Relaxed structures: Pnma YF3(010) on F-43m ZrCoBi(110)

1 cell of YF3(010) on 1 of ZrCoBi(110), with [001] along [1-10]; the film is strained by +0.5% and −3.2% in the plane and +1.4% along its normal. The learned potential PET-MAD placed the film on the substrate, for up to three pairs of terminations. DFT then relaxed up to 6 Å on each side of the interface, with the rest of the substrate held and the rest of the film rigid, and the same atoms of each slab alone.

The interface (11 Bi, 11 Co, 36 F, 12 Y and 11 Zr atoms), relaxed in r2SCAN+rVV10:
81
Lattice="4.361 0 0 0 6.1675 0 0 0 57.6" pbc="T T F"
Bi 4.358 3.041 6.669
Zr 4.358 6.137 7.042
Co 2.177 4.608 7.107
Co 4.358 1.503 9.044
Zr 2.18 3.105 8.998
Bi 2.178 0.031 9.143
Bi 4.36 3.071 11.226
Co 2.179 4.622 11.272
Zr 0 6.151 11.275
Bi 2.18 0 13.42
Co 0 1.542 13.42
Zr 2.18 3.084 13.42
Zr 0 0 15.6
Bi 0 3.084 15.6
Co 2.18 4.626 15.6
Bi 2.18 0 17.781
Co 0 1.542 17.781
Zr 2.18 3.084 17.781
Zr 0 0 19.961
Bi 0 3.084 19.961
Co 2.18 4.626 19.961
Bi 2.18 0 22.142
Co 0 1.542 22.142
Zr 2.18 3.084 22.142
Bi 4.35 3.064 24.337
Co 2.173 4.623 24.313
Zr 0 6.144 24.316
Bi 2.188 0.039 26.47
Co 4.36 1.492 26.516
Zr 2.152 3.103 26.534
Co 2.164 4.594 28.496
Zr 0.043 6.021 28.661
Bi 4.301 2.959 28.781
F 0.53 0.086 30.84
F 1.84 3.243 31.136
F 2.619 0.99 32.1
Y 0.282 2.012 32.141
F 4.023 4.191 32.247
Y 1.916 5.044 32.293
F 0.56 0.206 33.492
F 1.601 3.213 33.599
F 3.789 2.208 34.362
F 2.724 5.311 34.398
Y 4.11 0.398 35.685
F 1.798 1.306 35.71
Y 2.442 3.465 35.701
F 0.387 4.408 35.691
F 3.834 2.226 36.987
F 2.72 5.309 36.987
F 0.541 0.164 37.858
F 1.651 3.249 37.859
F 2.569 1.077 39.154
Y 0.261 2.005 39.155
F 3.984 4.16 39.155
Y 1.934 5.09 39.156
F 0.542 0.163 40.452
F 1.651 3.247 40.452
F 3.831 2.224 41.321
F 2.721 5.308 41.322
Y 4.112 0.382 42.618
F 1.804 1.312 42.62
Y 2.439 3.467 42.619
F 0.387 4.396 42.619
F 3.834 2.226 43.914
F 2.72 5.309 43.915
F 0.541 0.164 44.786
F 1.651 3.249 44.787
F 2.569 1.076 46.081
Y 0.261 2.002 46.091
F 3.985 4.16 46.081
Y 1.93 5.085 46.092
F 0.553 0.174 47.4
F 1.639 3.256 47.4
F 3.797 2.228 48.24
F 2.756 5.311 48.24
Y 4.047 0.411 49.575
F 1.737 1.325 49.627
Y 2.503 3.495 49.573
F 0.456 4.409 49.627
F 3.768 2.179 50.86
F 2.784 5.262 50.86

The strained slab of Pnma YF3(010) alone (36 F and 12 Y atoms), relaxed in r2SCAN+rVV10:
48
Lattice="4.361 0 0 0 6.1675 0 0 0 33.6" pbc="T T F"
F 0.561 0.191 6.852
F 1.537 3.274 6.852
F 2.594 1.046 8.076
Y 0.282 1.961 8.128
F 3.866 4.13 8.076
Y 1.816 5.045 8.128
F 0.532 0.148 9.46
F 1.567 3.232 9.459
F 3.769 2.202 10.29
F 2.691 5.285 10.29
Y 4.059 0.376 11.604
F 1.754 1.301 11.61
Y 2.401 3.459 11.604
F 0.345 4.385 11.609
F 3.787 2.212 12.899
F 2.673 5.295 12.899
F 0.494 0.15 13.771
F 1.605 3.235 13.772
F 2.523 1.063 15.067
Y 0.215 1.992 15.068
F 3.938 4.146 15.067
Y 1.888 5.077 15.068
F 0.496 0.15 16.365
F 1.604 3.233 16.365
F 3.785 2.21 17.234
F 2.675 5.295 17.235
Y 4.066 0.368 18.531
F 1.758 1.298 18.532
Y 2.393 3.453 18.531
F 0.341 4.382 18.532
F 3.787 2.212 19.827
F 2.673 5.295 19.827
F 0.494 0.15 20.699
F 1.605 3.235 20.7
F 2.522 1.063 21.994
Y 0.214 1.988 22.004
F 3.939 4.147 21.994
Y 1.884 5.072 22.005
F 0.507 0.16 23.312
F 1.593 3.243 23.313
F 3.751 2.214 24.153
F 2.71 5.298 24.153
Y 4.001 0.397 25.487
F 1.69 1.311 25.54
Y 2.457 3.482 25.486
F 0.409 4.396 25.54
F 3.722 2.166 26.773
F 2.738 5.248 26.773
